Relaxed structures: amorphous SiO2/HfO2 with an oxide layer of 75% Be and 25% Zr

Each slab has the added oxide between SiO2 below and HfO2 above. Learned potentials melted, quenched and relaxed it. DFT then relaxed only its middle, for up to 12 steps.

A slab (Be6Hf24O106Si24Zr2), relaxed in r2SCAN:
162
Lattice="10.5 0 0 0 10.5 0 0 0 28" pbc="T T F"
O 6.88 1.986 5.324
O 9.453 3.037 5.314
O 0.9 5.006 5.418
O 8.8 5.603 5.539
O 7.811 8.13 5.56
O 8.746 0.333 5.697
O 3.539 5.602 5.716
O 6.226 5.941 5.818
Si 8.409 1.913 5.9
Si 9.922 4.499 5.934
O 1.839 7.519 5.928
O 4.389 0.881 5.977
O 4.967 3.49 6.023
Si 5.539 1.998 6.247
Si 2.026 5.938 6.181
Si 7.684 6.596 6.161
O 10.185 8.838 6.247
O 2.057 10.131 6.229
Si 4.941 5.082 6.334
Si 8.664 9.329 6.308
Si 1.22 8.806 6.671
Si 3.386 0.126 7.018
O 8.416 2.32 7.471
O 10.035 4.465 7.563
O 3.985 9.291 7.704
O 5.978 1.661 7.793
O 1.813 5.718 7.782
O 7.998 6.759 7.775
O 8.048 9.364 7.828
O 4.933 5.23 7.938
O 3.024 1.074 8.262
O 1.264 8.725 8.293
O 1.68 3.224 8.36
Si 0.859 4.606 8.477
O 5.887 7.891 8.487
Si 7.259 2.281 8.587
Si 7.469 8.053 8.627
Be 5.086 4.246 9.049
Si 4.512 8.521 9.005
Si 2.815 2.385 9.141
O 6.805 3.677 9.257
O 4.131 3.142 9.489
O 10.121 10.298 9.625
O 7.813 1.283 9.745
Si 0.765 9.142 9.762
O 3.713 7.406 9.868
O 0.447 4.819 10.027
O 4.989 9.754 10.085
O 7.79 8.074 10.201
O 5.309 5.249 10.393
Si 9.07 0.662 10.506
O 2.097 1.855 10.517
Be 6.721 4.59 10.489
O 0.077 7.835 10.465
Si 4.067 6.138 10.836
O 1.931 9.641 10.795
O 9.941 1.83 11.221
O 2.704 5.337 11.177
Si 1.173 4.907 11.467
Si 0.993 1.993 11.63
Si 7.846 8.69 11.682
Si 5.159 9.998 11.654
O 8.418 10.198 11.653
O 7.514 4.696 11.758
Si 10.436 7.499 12.048
O 1.134 3.482 12.297
O 4.526 6.671 12.328
O 6.265 8.828 12.266
O 5.438 0.866 12.439
O 0.332 5.966 12.355
O 3.845 9.252 12.358
O 8.888 7.784 12.534
Si 2.115 9.619 12.466
O 1.307 0.746 12.71
O 1.017 8.438 12.8
Be 4.764 8.039 13.017
Si 6.92 4.373 13.173
O 5.314 3.91 13.268
O 7.624 3.097 13.908
Zr 5.482 1.849 14.245
Hf 4.449 5.643 14.154
O 6.788 5.656 14.215
O 2.428 9.812 14.165
O 2.607 5.184 14.354
O 4.564 7.716 14.551
O 3.585 2.288 14.65
Zr 0.757 0.482 14.826
O 9.16 0.75 14.786
O 0.458 2.518 15.201
O 10.324 9.157 15.239
Hf 2.222 3.514 15.299
O 5.16 0.153 15.383
Hf 8.717 2.536 15.568
Hf 3.746 9.267 15.658
Be 9.09 10.165 15.923
O 6.757 1.979 16.025
O 4.943 4.735 16.012
Hf 6.806 5.463 16.265
O 8.462 4.415 16.412
O 2.125 0.04 16.474
O 2.458 7.781 16.626
O 6.611 7.3 16.744
O 7.737 9.876 16.661
Hf 0.701 8.844 16.979
O 10.21 0.14 17.12
O 2.684 3.794 17.109
Hf 6.035 0.605 17.501
O 9.312 2.407 17.615
O 4.271 9.666 17.622
O 4.28 1.79 17.944
O 9.718 7.903 17.855
Hf 7.743 8.335 17.858
Be 10.408 1.397 17.987
Hf 4.479 3.908 17.988
O 6.433 4.712 18.165
Hf 2.827 0.48 18.415
Hf 8.296 3.873 18.55
Hf 2.788 7.154 18.526
O 3.92 5.652 18.65
O 1.248 1.733 18.696
O 1.089 6.153 18.72
O 6.731 2.105 18.753
O 8.806 5.736 18.806
Be 10.031 6.681 18.844
O 1.728 9.128 18.81
O 6.5 9.44 18.825
O 4.918 0.379 20.395
O 10.167 0.377 20.391
O 4.917 3.877 20.395
O 10.166 3.872 20.387
O 4.917 7.377 20.394
O 10.165 7.375 20.387
O 2.198 0.375 20.585
O 7.448 0.381 20.589
O 2.197 3.878 20.582
O 7.446 3.879 20.588
O 2.196 7.376 20.587
O 7.446 7.38 20.594
Hf 1.083 2.126 20.868
Hf 6.332 2.129 20.878
Hf 1.084 5.625 20.869
Hf 6.334 5.629 20.879
Hf 1.084 9.126 20.87
Hf 6.335 9.13 20.877
Hf 3.67 0.376 21.977
Hf 8.921 0.378 21.977
Hf 3.668 3.876 21.978
Hf 8.922 3.876 21.975
Hf 3.671 7.375 21.979
Hf 8.924 7.377 21.978
O 10.22 2.127 22.347
O 10.22 5.624 22.344
O 10.22 9.122 22.346
O 2.525 2.129 22.394
O 4.968 2.126 22.354
O 7.777 2.13 22.402
O 2.525 5.626 22.399
O 4.969 5.628 22.353
O 7.779 5.627 22.405
O 2.526 9.127 22.4
O 4.968 9.126 22.35
O 7.778 9.133 22.404

A slab (Be6Hf24O106Si24Zr2), relaxed in r2SCAN:
162
Lattice="10.5 0 0 0 10.5 0 0 0 28" pbc="T T F"
O 8.882 0.385 5.038
O 0.942 1.291 5.132
O 3.593 0.827 5.266
O 0.524 9.231 5.261
O 6.196 0.616 5.351
O 0.556 6.672 5.493
Si 10.387 0.167 5.618
O 7.774 2.646 5.831
O 2.601 3.229 5.774
Si 7.65 1.052 5.884
Si 2.325 1.642 5.875
O 9.667 4.363 5.99
O 2.803 8.039 5.997
Si 1.197 8.036 6.114
Si 4.857 0.524 6.249
O 5.389 7.23 6.18
O 7.023 5.058 6.254
Si 8.195 3.984 6.61
O 4.294 5.002 6.585
Si 0.125 5.529 6.559
Si 5.708 5.776 6.842
Si 4.173 8.086 6.858
Si 2.924 4.26 6.989
O 4.696 9.592 6.95
O 10.269 0.291 7.229
O 1.544 5.079 7.219
O 7.701 0.554 7.436
O 2.305 1.253 7.478
O 4.858 1.587 7.507
O 9.619 6.216 7.653
O 0.794 8.129 7.711
O 8.791 8.791 8.133
Si 8.999 10.402 8.139
O 8.339 3.732 8.207
Si 3.509 1.893 8.384
O 3.242 3.494 8.394
O 5.988 5.991 8.43
O 3.883 7.493 8.352
Si 9.894 7.629 8.389
O 0.065 2.707 9.449
Si 4.899 6.722 9.387
Si 9.195 3.639 9.608
O 9.175 0.285 9.693
O 2.811 1.632 9.855
O 9.861 5.028 10.042
O 10.125 7.537 9.982
Si 1.484 2.564 10.308
O 4.157 5.607 10.28
O 5.735 7.778 10.29
O 1.943 4.076 10.66
O 8.093 3.383 10.818
Si 9.597 6.329 10.925
O 7.981 6.478 11.097
O 7.916 9.011 11.25
Si 8.993 10.234 11.221
Si 3.09 5.011 11.348
Si 6.968 7.724 11.336
O 1.022 1.756 11.649
Be 1.287 0.187 12.007
O 8.127 0.868 11.989
O 2.41 6.348 11.98
O 10.399 9.935 11.955
O 10.335 6.227 12.341
O 5.45 0.646 12.373
O 2.732 10.45 12.419
Si 8.153 3.55 12.451
O 3.694 4.066 12.514
O 6.296 7.456 12.805
Be 0.328 2.396 12.875
Si 6.901 1.013 13.023
O 9.593 3.157 12.953
Si 1.268 6.36 13.143
Si 4.067 0.277 13.206
O 6.999 2.652 13.319
O 7.78 4.897 13.281
Be 5.043 7.974 13.62
Be 7.309 6.398 13.69
O 1.131 7.747 13.939
O 1.604 5.1 14.113
O 4.527 9.436 14.051
O 1.158 2.299 14.156
Hf 2.814 3.523 14.209
O 3.901 1.546 14.266
O 7.196 0.263 14.397
O 8.411 7.388 14.389
O 4.384 7.151 14.677
Hf 10.034 8.532 14.762
O 6.529 5.868 14.992
O 10.328 10.471 15.078
Hf 7.381 3.98 15.345
O 4.371 3.947 15.45
O 8.753 2.22 15.811
Zr 0.225 1.711 15.874
Hf 4.238 8.821 16.115
O 8.829 5.148 16.16
Hf 4.722 5.818 16.207
Hf 4.333 1.729 16.315
Hf 7.686 7.061 16.344
Hf 7.454 0.538 16.362
O 2.334 2.751 16.39
O 8.251 9.103 16.36
O 2.912 0.016 16.49
O 5.495 0.03 16.483
O 10.309 7.748 16.543
O 6.339 2.457 16.639
O 3.022 7.152 16.578
O 5.807 7.666 16.768
O 6.398 4.91 17.087
O 0.185 0.43 17.712
O 0.124 3.096 17.743
Be 6.576 3.601 17.908
Zr 9.647 4.911 17.992
Hf 9.642 9.071 17.999
O 3.822 5.255 18.165
O 3.943 1.919 18.267
Hf 2.239 3.466 18.309
O 8.445 7.014 18.324
O 3.784 8.848 18.315
O 8.118 0.038 18.367
O 8.102 3.618 18.428
O 1.163 5.358 18.37
Hf 2.328 7.039 18.364
Hf 2.253 10.454 18.391
O 1.17 8.711 18.633
Be 0.018 1.759 18.755
O 1.577 1.77 19.176
O 5.839 3.516 19.399
O 5.801 0.05 19.635
O 5.829 7.039 19.597
O 9.424 1.782 19.966
O 9.292 5.246 20.027
O 9.263 8.824 20.022
Hf 4.861 1.764 20.138
O 3.383 3.608 20.146
Hf 4.841 5.297 20.074
O 3.365 6.989 20.139
Hf 4.882 8.801 20.111
O 3.38 0.04 20.164
Hf 7.78 0.042 20.407
Hf 7.78 3.541 20.404
Hf 7.779 7.044 20.403
O 6.889 1.791 21.029
O 6.891 5.292 21.022
O 6.889 8.792 21.03
O 0.863 0.036 21.072
O 0.865 3.532 21.06
O 0.864 7.037 21.063
Hf 10.301 1.79 21.776
Hf 10.303 5.29 21.763
Hf 10.302 8.79 21.772
O 3.942 1.788 21.95
O 3.944 5.292 21.948
Hf 2.616 0.036 22.002
Hf 2.615 3.537 21.996
Hf 2.616 7.038 21.998
O 3.946 8.79 21.96
O 9.085 0.036 22.129
O 9.087 3.539 22.123
O 9.085 7.034 22.119
O 1.576 1.79 22.845
O 1.576 5.285 22.836
O 1.575 8.784 22.844

A slab (Be6Hf24O106Si24Zr2), relaxed in r2SCAN:
162
Lattice="10.5 0 0 0 10.5 0 0 0 28" pbc="T T F"
O 8.595 2.858 5.229
O 0.786 3.398 5.405
O 10.207 0.818 5.493
O 5.875 2.416 5.55
O 2.65 5.409 5.567
O 3.262 2.797 5.704
Si 10.053 2.413 5.831
O 3.583 8.041 5.777
O 1.741 9.798 5.769
O 4.184 0.282 5.989
Si 7.246 3.088 6.13
Si 2.167 3.931 6.108
Si 4.482 1.883 6.234
O 9.866 8.601 6.187
O 5.073 6.066 6.341
Si 0.245 10.005 6.303
O 7.181 4.684 6.412
Si 3.532 6.531 6.381
O 7.477 7.368 6.379
Si 3.209 9.513 6.364
Si 6.567 6.095 6.915
Si 8.673 8.107 7.211
O 10.048 2.59 7.441
O 7.49 2.323 7.539
O 2.063 4.099 7.743
O 4.572 2.184 7.823
O 2.935 6.519 7.902
O 0.291 10.341 7.893
O 3.147 9.309 7.967
O 8.343 9.506 8.006
Si 8.811 2.454 8.461
O 6.499 6.269 8.537
O 8.938 7.068 8.48
Si 2.335 5.307 8.813
Si 9.527 10.202 8.903
Si 4.723 1.64 9.339
O 8.886 3.804 9.323
O 8.959 1.145 9.379
O 4.818 0.033 9.492
Si 7.727 6.761 9.515
Si 3.675 9.411 9.459
O 3.901 5.269 9.646
O 1.34 6.521 9.743
O 4.502 8.036 9.719
O 6.124 2.157 9.991
O 1.706 4.218 10.102
O 3.502 2.108 10.222
O 10.202 9.601 10.23
Si 4.375 6.595 10.38
O 7.494 7.967 10.53
O 2.426 9.7 10.487
Be 2.433 3.012 10.657
O 7.972 5.62 10.727
Si 8.715 4.163 10.868
Si 0.97 9.714 11.241
Si 1.522 6.881 11.289
Si 6.512 2.317 11.537
Be 1.037 4.36 11.495
O 3.157 6.908 11.488
O 7.971 2.992 11.629
O 5.465 6.427 11.584
O 10.009 4.353 11.754
O 0.877 8.213 11.907
O 1.836 3.085 12.17
O 5.524 3.394 12.173
O 0.772 0.388 12.345
Hf 7.292 7.188 12.348
O 6.545 0.966 12.413
O 1.226 5.753 12.451
O 7.037 8.973 12.943
Hf 4.122 6.697 13.322
Hf 1.117 2.011 13.527
O 8.755 6.326 13.507
O 3.266 8.51 13.587
Si 6.557 10.361 13.56
O 4.063 4.752 13.71
Si 5.296 3.63 13.758
Zr 10.228 5.242 13.873
O 5.949 6.813 14.097
O 10.244 3.29 14.195
O 5.061 10.24 14.246
O 4.771 2.321 14.45
O 6.548 4.283 14.487
Si 3.568 9.684 14.527
O 2.595 0.54 14.611
O 7.537 0.123 14.819
O 2.371 6.027 14.941
O 2.333 3.145 15.005
Be 3.155 4.594 14.95
Be 6.489 5.696 14.981
Be 3.503 1.917 15.082
O 10.242 5.936 16.089
O 3.204 9.046 16.09
O 3.972 4.529 16.376
O 6.652 5.932 16.495
Hf 1.727 6.936 16.566
O 5.688 8.94 16.626
O 3.478 1.594 16.715
O 0.836 1.652 16.744
O 0.688 8.804 16.663
Hf 7.11 10.301 16.679
O 6.506 1.76 16.971
O 8.061 8.371 17.043
Hf 1.996 10.475 17.023
Hf 2.266 3.312 17.102
O 1.649 5.121 17.364
Si 7.285 7.006 17.502
Be 7.22 3 17.551
O 8.719 3.325 17.682
O 8.825 0.12 17.752
O 3.488 6.936 17.844
Hf 10.055 5.132 17.983
Hf 4.688 5.152 18.034
Hf 4.536 8.699 18.134
Zr 9.842 8.671 18.145
Hf 4.843 1.658 18.194
Hf 9.949 1.708 18.193
O 8.537 6.466 18.377
O 3.391 10.332 18.459
O 3.623 3.434 18.595
O 6.188 3.57 18.577
O 0.573 7.013 18.558
O 6.04 7.061 18.601
O 0.669 3.368 18.668
O 0.683 10.399 18.659
O 5.986 10.41 18.681
O 4.831 1.702 20.281
O 10.082 1.707 20.275
O 4.827 5.205 20.278
O 10.076 5.207 20.276
O 4.83 8.705 20.281
O 10.079 8.699 20.278
O 2.107 1.7 20.477
O 7.359 1.702 20.467
O 2.105 5.202 20.481
O 7.355 5.202 20.468
O 2.107 8.695 20.479
O 7.356 8.702 20.469
Hf 0.992 3.451 20.762
Hf 6.241 3.451 20.759
Hf 0.991 6.948 20.768
Hf 6.24 6.951 20.758
Hf 0.994 10.449 20.762
Hf 6.24 10.452 20.762
Hf 3.578 1.699 21.866
Hf 8.828 1.702 21.858
Hf 3.579 5.199 21.867
Hf 8.825 5.201 21.859
Hf 3.578 8.698 21.868
Hf 8.826 8.7 21.86
O 4.871 3.45 22.232
O 10.119 3.453 22.231
O 4.874 6.951 22.235
O 10.12 6.95 22.24
O 4.872 10.454 22.238
O 10.12 10.454 22.228
O 2.43 3.45 22.293
O 7.678 3.451 22.285
O 2.431 6.949 22.299
O 7.679 6.952 22.284
O 2.429 10.447 22.291
O 7.679 10.452 22.286

A slab (Be6Hf24O106Si24Zr2), relaxed in r2SCAN:
162
Lattice="10.5 0 0 0 10.5 0 0 0 28" pbc="T T F"
O 2.804 2.815 5.293
O 8.186 3.61 5.275
O 5.684 2.677 5.441
O 4.209 0.537 5.504
O 9.304 6.249 5.531
O 0.268 4.088 5.614
O 7.726 0.898 5.658
O 0.856 7.983 5.716
Si 4.201 2.12 5.866
Si 7.235 2.443 5.949
Si 9.264 4.665 5.948
O 6.186 9.282 5.937
O 3.549 8.567 6.024
O 8.827 8.846 5.957
Si 1.425 3.113 6.185
Si 9.853 7.605 6.267
Si 4.667 9.713 6.325
Si 7.643 9.903 6.35
O 0.707 1.694 6.579
Si 2.077 8.446 6.699
O 1.689 9.894 7.304
O 4.124 2.274 7.472
O 8.797 4.752 7.502
O 7.365 2.613 7.571
O 1.978 3.761 7.57
Si 0.971 0.713 7.862
O 2.145 7.383 7.932
O 10.065 7.369 7.894
O 4.688 10.034 7.913
O 7.71 10.076 7.961
Si 2.926 2.761 8.439
Si 7.881 3.848 8.489
O 10.11 0.345 8.624
O 1.993 1.491 8.869
Si 0.854 7.152 8.897
Si 8.613 0.023 9.223
O 6.598 4.544 9.167
Si 4.809 9.519 9.441
O 8.991 3.433 9.599
O 3.612 3.503 9.652
O 0.898 5.68 9.694
O 4.323 7.956 9.702
O 0.823 8.329 10.046
O 7.92 1.237 10.124
O 6.256 9.175 10.178
O 8.944 9.369 10.277
O 4.128 0.146 10.426
Si 6.423 4.9 10.748
Si 8.352 2.629 10.844
O 0.862 3.01 10.832
O 6.586 6.509 10.808
Si 5.561 7.793 10.83
Si 1.038 4.674 10.993
Si 10.368 9.214 11.049
Si 3.728 3.737 11.228
O 0.46 0.282 11.33
O 7.362 3.756 11.473
O 5.032 4.617 11.48
O 2.528 4.713 11.668
Si 4.183 0.688 11.943
Si 0.449 1.808 11.881
O 3.822 2.297 11.964
O 9.317 2.265 12.13
O 0.09 5.118 12.196
O 4.874 8.006 12.252
O 10.042 8.472 12.406
O 5.688 0.578 12.625
O 3.18 0.025 13.022
Be 8.821 8.075 13.205
O 1.194 1.981 13.313
O 7.245 8.124 13.304
Be 5.75 8.253 13.41
Be 8.672 2.394 13.722
O 8.844 6.488 13.831
O 6.995 2.526 13.888
Si 6.041 1.235 14.055
Zr 0.036 5.643 14.096
O 9.209 1.077 14.352
O 8.962 3.757 14.544
Zr 2.342 0.929 14.578
O 0.95 7.268 14.819
O 8.97 8.861 14.832
O 4.709 1.448 14.968
Be 7.337 3.688 15.003
O 5.503 8.043 14.974
O 6.881 0.203 15.098
Hf 7.401 7.033 15.087
Si 8.52 10.397 15.111
O 6.606 5.149 15.252
O 0.968 10.287 15.443
Be 9.873 3.614 15.751
O 0.312 4.767 15.959
Hf 0.151 8.271 16.227
O 1.969 2.076 16.379
O 6.922 3.016 16.508
O 8.995 6.941 16.509
O 3.86 10.062 16.687
O 9.02 10.358 16.706
O 4.026 6.326 16.791
Hf 4.951 8.24 16.826
O 9.653 2.637 16.881
Hf 5.401 1.201 17
O 4.434 3.065 17.01
Hf 5.569 4.772 17.047
Hf 0.354 1.004 17.145
O 6.514 6.938 17.26
Be 0.437 5.227 17.485
O 0.982 6.818 17.576
O 6.268 9.631 17.562
O 1.014 9.496 17.764
Hf 2.82 2.921 18.237
Hf 8.172 2.982 18.221
O 1.667 4.525 18.225
Hf 2.765 6.274 18.349
Hf 8.233 6.452 18.314
O 6.888 1.403 18.427
O 6.995 4.709 18.448
Hf 2.772 10.083 18.421
Hf 7.989 10.125 18.45
O 9.539 4.881 18.596
O 4.179 1.183 18.744
O 1.611 1.308 18.724
O 3.768 8.219 18.71
O 8.95 8.307 18.838
O 9.392 1.172 18.867
O 4.159 4.756 18.853
O 2.935 2.995 20.471
O 8.185 3.003 20.474
O 2.94 6.501 20.47
O 8.188 6.499 20.475
O 2.938 10.006 20.474
O 8.189 10 20.474
O 0.213 3.001 20.67
O 5.463 2.998 20.668
O 0.216 6.499 20.664
O 5.466 6.501 20.671
O 0.215 9.999 20.672
O 5.468 10 20.665
Hf 4.349 1.248 20.958
Hf 9.601 1.249 20.958
Hf 4.353 4.749 20.954
Hf 9.599 4.75 20.958
Hf 9.602 8.249 20.958
Hf 4.353 8.251 20.956
Hf 1.687 2.998 22.057
Hf 6.934 2.998 22.058
Hf 1.688 6.498 22.053
Hf 6.938 6.499 22.061
Hf 1.687 9.999 22.059
Hf 6.937 9.999 22.058
O 2.98 1.251 22.433
O 8.229 1.252 22.429
O 2.982 4.748 22.424
O 8.231 4.751 22.433
O 8.232 8.249 22.431
O 2.982 8.251 22.425
O 5.787 1.249 22.484
O 0.539 1.25 22.485
O 5.789 4.749 22.483
O 0.54 4.752 22.483
O 0.541 8.247 22.484
O 5.79 8.253 22.486

A slab (Be6Hf24O106Si24Zr2), relaxed in r2SCAN:
162
Lattice="10.5 0 0 0 10.5 0 0 0 28" pbc="T T F"
O 7.322 1.73 5.276
O 6.641 9.567 5.356
O 9.236 10.458 5.384
O 7.495 7.1 5.542
O 0.609 8.67 5.501
O 7.77 4.581 5.594
O 1.306 0.767 5.744
Si 7.697 0.242 5.828
O 10.034 6.24 5.807
O 4.83 7.526 5.943
O 2.22 6.694 6.001
Si 0.179 10.134 6.039
Si 6.352 8.117 6.088
O 3.028 2.708 6.215
Si 7.357 3.101 6.182
Si 8.454 5.959 6.184
O 4.219 4.967 6.304
Si 0.727 7.261 6.301
Si 3.73 6.478 6.568
O 5.844 3.1 6.8
Si 1.938 1.7 6.916
Si 4.263 3.494 6.971
O 8.655 2.882 7.111
O 7.672 0.173 7.462
O 0.671 2.4 7.717
O 6.643 8.289 7.67
O 0.143 10.117 7.669
O 8.443 6.073 7.817
O 0.541 7.594 7.902
O 2.887 0.908 8.003
O 3.634 6.554 8.165
Si 9.725 2.888 8.298
Si 7.491 9.409 8.471
O 3.903 3.24 8.563
Si 0.024 8.908 8.75
O 10.012 4.357 8.933
O 8.924 8.814 9.013
Si 3.482 1.842 9.258
Si 8.958 5.55 9.295
O 9.261 1.99 9.604
O 6.612 9.666 9.747
Si 3.578 6.587 9.764
O 4.807 1.163 9.896
O 0.926 9.324 9.988
O 7.546 5.207 10.09
O 5.117 6.417 10.215
O 2.505 5.393 10.319
O 10.087 6.317 10.254
O 3.042 7.943 10.427
O 2.637 2.517 10.503
Be 3.326 4.015 10.923
Si 6.124 5.349 10.926
Si 2.156 9.147 11.02
O 5.095 4.07 11.076
Si 0.838 5.584 11.092
Si 9.162 1.577 11.189
O 3.126 10.421 11.226
Si 7.114 9.652 11.28
O 8.197 0.319 11.378
Si 4.604 0.584 11.403
O 0.505 4.062 11.483
O 0.129 1.098 11.774
O 7.622 8.281 11.852
O 5.681 10.025 11.97
O 8.564 2.751 12.155
O 1.186 6.463 12.335
Zr 1.456 2.583 12.413
O 6.481 5.917 12.413
O 4.763 1.779 12.498
Be 4.707 3.377 12.486
O 3.098 3.841 12.535
O 1.486 9.014 12.475
Be 6.917 7.371 12.769
Be 0.637 10.356 13.039
Be 1.307 7.649 13.219
O 1.799 0.87 13.676
Be 5.612 1.313 13.812
Si 8.194 2.775 13.774
O 5.154 3.985 13.839
O 10.03 9.73 13.896
O 7.016 1.751 14.094
O 7.868 4.283 14.293
O 6.519 7.578 14.258
O 1.29 3.584 14.366
O 4.886 0.127 14.486
O 9.584 2.282 14.516
Hf 6.254 5.406 14.569
O 1.552 7.507 14.706
Hf 3.269 4.193 14.781
O 4.223 6.074 15.029
Zr 2.911 0.657 15.347
O 3.74 2.372 15.345
Hf 5.776 9.087 15.426
Si 0.256 2.89 15.458
O 3.619 9.007 15.721
Hf 9.646 9.292 15.678
Si 2.186 8.298 15.907
O 7.657 9.702 15.879
O 1.104 1.756 16.255
O 1.212 9.579 16.276
O 10.132 3.942 16.516
O 5.799 4.697 16.537
O 2.917 4.61 16.721
O 9.849 7.59 16.78
O 5.765 7.562 16.877
O 5.752 0.258 17.033
O 9.55 0.36 17.033
Hf 4.119 6.064 17.041
O 2.346 7.351 17.275
Hf 7.671 0.335 17.678
O 2.791 0.536 17.663
O 7.792 2.619 18.049
Hf 0.792 0.628 18.084
Hf 6.263 3.941 18.335
Hf 9.429 3.975 18.306
Hf 0.549 7.427 18.282
O 7.78 5.41 18.42
Hf 4.498 0.404 18.531
Hf 6.828 7.364 18.542
O 7.792 9.085 18.551
O 5.114 2.3 18.917
O 10.419 2.26 18.903
O 10.423 5.665 18.928
O 5.165 5.768 18.863
O 0.249 9.296 18.918
O 5.035 9.076 19.015
O 1.248 0.462 20.576
O 6.497 0.462 20.565
O 1.247 3.96 20.572
O 6.495 3.965 20.566
O 1.249 7.466 20.571
O 6.497 7.462 20.564
O 3.97 0.466 20.758
O 9.223 0.463 20.766
O 3.966 3.963 20.757
O 9.221 3.964 20.765
O 3.971 7.463 20.765
O 9.219 7.466 20.76
Hf 5.086 2.215 21.045
Hf 5.083 5.712 21.047
Hf 5.086 9.215 21.045
Hf 10.338 2.214 21.057
Hf 10.334 5.716 21.051
Hf 10.338 9.213 21.056
Hf 2.505 0.463 22.157
Hf 7.75 0.462 22.151
Hf 2.5 3.962 22.155
Hf 7.747 3.963 22.152
Hf 2.5 7.463 22.156
Hf 7.747 7.463 22.15
O 1.206 2.214 22.533
O 6.454 2.216 22.519
O 1.202 5.717 22.523
O 6.45 5.714 22.522
O 1.208 9.212 22.531
O 6.454 9.214 22.519
O 3.65 2.213 22.574
O 8.895 2.213 22.578
O 3.644 5.709 22.576
O 8.892 5.716 22.575
O 3.65 9.216 22.575
O 8.896 9.211 22.578

A slab (Be6Hf24O106Si24Zr2), relaxed in r2SCAN:
162
Lattice="10.5 0 0 0 10.5 0 0 0 28" pbc="T T F"
O 2.17 0.05 5.208
O 4.675 0.869 5.233
O 9.89 1.242 5.167
O 7.197 1.579 5.41
O 4.207 8.718 5.569
O 5.341 3.475 5.688
Si 3.661 10.243 5.838
Si 0.76 0.581 5.86
O 4.379 6.017 5.947
Si 5.706 1.906 5.953
O 2.787 3.875 6.05
Si 8.631 1.666 6.16
Si 4.265 4.461 6.402
Si 4.683 7.5 6.56
O 0.191 9.733 6.567
O 8.65 3.185 6.749
O 0.354 4.46 6.718
O 1.183 1.843 6.786
O 6.298 7.531 6.821
Si 1.56 3.396 6.997
O 8.454 5.859 7.124
O 8.646 0.603 7.403
Si 9.352 4.511 7.353
O 3.704 10.429 7.463
O 5.608 1.663 7.57
Si 7.62 7.162 7.708
O 8.622 8.437 7.705
Si 9.533 9.768 7.71
O 3.813 7.754 7.916
O 4.452 4.374 8.026
Si 4.726 0.668 8.493
O 2.054 3.38 8.542
O 9.582 4.357 8.949
Si 3.224 4.428 9.122
O 1.38 8.172 9.073
Si 2.881 7.547 9.204
O 10.075 10.019 9.182
O 7.553 6.768 9.272
O 5.466 9.941 9.293
O 2.724 5.948 9.351
O 3.994 1.505 9.654
Si 0.751 9.339 10.007
Si 10.05 3.723 10.356
O 3.453 8.501 10.397
O 0.043 2.16 10.531
O 3.762 3.913 10.539
O 5.609 7.519 10.585
Si 4.997 9.007 10.572
O 1.696 10.445 10.685
Si 7.087 6.983 10.806
O 0.701 4.723 10.872
Si 3.997 2.386 11.006
Be 1.313 1.376 11.3
Be 9.134 1.941 11.421
O 0.133 8.77 11.422
O 8.845 3.522 11.477
O 7.94 8.243 11.57
O 5.452 2.306 11.74
O 7.164 5.665 11.675
O 8.224 0.793 11.752
Be 9.447 7.885 11.755
O 5.497 9.712 11.928
O 2.769 1.96 11.989
Si 0.563 5.584 12.222
O 9.678 6.465 12.198
Be 1.192 9.814 12.205
O 1.933 6.325 12.47
O 0.554 0.753 12.618
Hf 7.329 9.995 12.735
Hf 8.228 4.944 13.198
Si 5.811 2.384 13.309
O 2.071 9.139 13.259
O 0.001 4.603 13.405
Be 2.929 1.999 13.694
O 7.05 3.324 13.737
O 6.205 0.879 13.977
Hf 2.596 7.372 14.006
Si 0.373 1.436 14.065
O 4.41 2.663 14.091
O 4.5 6.883 14.239
O 9.344 1.869 14.279
O 1.491 2.559 14.286
O 7.095 6.218 14.318
O 8.563 9.567 14.377
O 3.139 0.595 14.59
Be 2.14 9.887 14.685
O 0.524 0.078 15.059
Si 5.705 6.254 15.103
O 1.021 6.646 15.069
O 8.88 4.505 15.291
Zr 0.596 4.563 15.353
O 2.641 4.658 15.414
Hf 4.805 0.961 15.597
O 5.346 4.698 15.637
Si 9.534 10.006 15.576
O 2.34 8.662 15.668
Zr 8.364 2.697 15.828
Si 3.921 4.164 16.193
O 10.498 2.914 16.497
O 6.499 1.936 16.63
O 5.671 6.966 16.583
O 8.973 0.525 16.724
O 3.979 2.561 16.663
O 9.94 8.814 16.676
O 4.679 9.972 16.85
Hf 1.115 7.675 16.9
O 0.251 5.814 17.209
O 3.824 4.777 17.748
O 8.431 2.971 17.999
O 7.55 5.825 18.247
Hf 5.602 5.946 18.243
O 2.444 8.388 18.288
Hf 10.463 2.47 18.391
O 1.936 2.419 18.495
Hf 6.826 2.015 18.596
Hf 4.109 9.294 18.592
Hf 9.171 9.729 18.593
Hf 3.759 2.783 18.732
Hf 9.415 5.873 18.698
O 7.553 0.24 18.994
O 10.047 7.778 19.049
O 4.862 0.982 19.072
O 10.466 0.55 19.154
O 5.631 3.849 19.166
O 5.232 7.721 19.161
O 10.443 4.237 19.288
O 3.91 2.425 20.846
O 9.161 2.419 20.842
O 3.903 5.935 20.85
O 9.155 5.929 20.843
O 3.901 9.432 20.847
O 9.151 9.43 20.84
O 1.188 2.427 21.034
O 6.438 2.427 21.034
O 1.181 5.929 21.041
O 6.43 5.93 21.044
O 1.179 9.43 21.041
O 6.429 9.428 21.042
Hf 0.067 0.679 21.326
Hf 5.317 0.679 21.329
Hf 0.072 4.175 21.325
Hf 5.321 4.176 21.33
Hf 0.066 7.68 21.327
Hf 5.314 7.681 21.335
Hf 2.654 2.427 22.428
Hf 7.905 2.424 22.425
Hf 2.652 5.929 22.432
Hf 7.905 5.927 22.427
Hf 2.65 9.43 22.431
Hf 7.902 9.428 22.427
O 3.945 0.679 22.803
O 9.195 0.674 22.8
O 3.949 4.178 22.799
O 9.2 4.173 22.793
O 3.943 7.684 22.807
O 9.195 7.679 22.797
O 1.503 0.682 22.856
O 6.755 0.68 22.855
O 1.508 4.176 22.854
O 6.761 4.175 22.855
O 1.503 7.679 22.854
O 6.755 7.678 22.857
